Relaxed point defects in ZrTi2B6 (P6/mmm)

Each is one defect in a periodic cell, named by the atoms that it adds and removes. Nearby atoms may have rearranged, and its site needn't be the most stable one. Unless it was free, the lattice is the bulk crystal's, which may come from another functional.

One interstitial H atom (B12HTi4Zr2), relaxed in r2SCAN with the lattice free:
19
Lattice="2.6792 4.6405 0.0036 0.0004 -9.2813 -0.0054 -0.0023 -0.0039 -6.7129" pbc="T T T"
H 0.932 1.614 -6.415
B 0.863 -4.649 -5.047
B 1.751 -3.082 -5.026
B 0.902 -1.578 -5.045
B 1.815 -0.025 -5.024
B 0.903 1.563 -5.026
B 1.78 3.082 -5.009
Ti 0.005 -3.1 -3.378
Ti 2.672 -1.547 -3.377
Zr 2.674 4.631 -3.37
B 0.864 -4.645 -1.705
B 1.774 -3.076 -1.703
B 0.905 -1.575 -1.703
B 1.809 -0.002 -1.701
B 0.904 1.564 -1.744
B 1.77 3.064 -1.701
Ti 0.041 -3.1 -0.025
Ti 2.654 -1.515 -0.023
Zr 2.663 4.611 -0.016
